Relaxed crystal structures

Sr4SbAsO (I4mm), relaxed in r2SCAN:
{"group": "I4mm", "cell": {"a": 4.891, "c": 17.163}, "sites": [["Sr", "2a", 0, 0, 0], ["Sr", "2a", 0, 0, 0.3505], ["Sr", "4b", 0, 0.5, 0.1605], ["Sb", "2a", 0, 0, 0.8037], ["As", "2a", 0, 0, 0.5317], ["O", "2a", 0, 0, 0.1455]]}

Sr4SbAsO (P4/nmm), relaxed in r2SCAN:
{"group": "P4/nmm", "origin": 2, "cell": {"a": 4.905, "c": 16.97}, "sites": [["Sr", "2c", 0.25, 0.25, 0.0739], ["Sr", "2c", 0.25, 0.25, 0.4192], ["Sr", "4f", 0.75, 0.25, 0.237], ["Sb", "2c", 0.25, 0.25, 0.6168], ["As", "2c", 0.25, 0.25, 0.8894], ["O", "2c", 0.25, 0.25, 0.2283]]}
